Relaxed structures: P63/mmc WSe2(0001) on P63/mmc MoS2(0001)

1 cell of WSe2(0001) on 1 of MoS2(0001), with [2-1-10] along [11-20]; the film is strained by −3.8% and −3.8% in the plane and +2.4% along its normal. The learned potential PET-MAD placed the film on the substrate, for up to three pairs of terminations. DFT then relaxed up to 6 Å on each side of the interface, with the rest of the substrate held and the rest of the film rigid, and the same atoms of each slab alone.

The strained slab of P63/mmc WSe2(0001) alone (8 Se and 4 W atoms), relaxed in r2SCAN+rVV10:
12
Lattice="3.1748 0 0 -1.5874 2.7494 0 0 0 38.4" pbc="T T F"
Se 1.554 2.727 7.349
W -0.033 1.81 9.059
Se 1.555 2.727 10.769
Se 1.561 0.894 14.091
W -0.027 1.811 15.804
Se 1.561 0.894 17.516
Se -0.035 1.811 20.791
W 1.552 0.895 22.504
Se -0.034 1.811 24.216
Se 1.562 0.884 27.564
W -0.025 1.802 29.274
Se 1.566 0.886 30.991
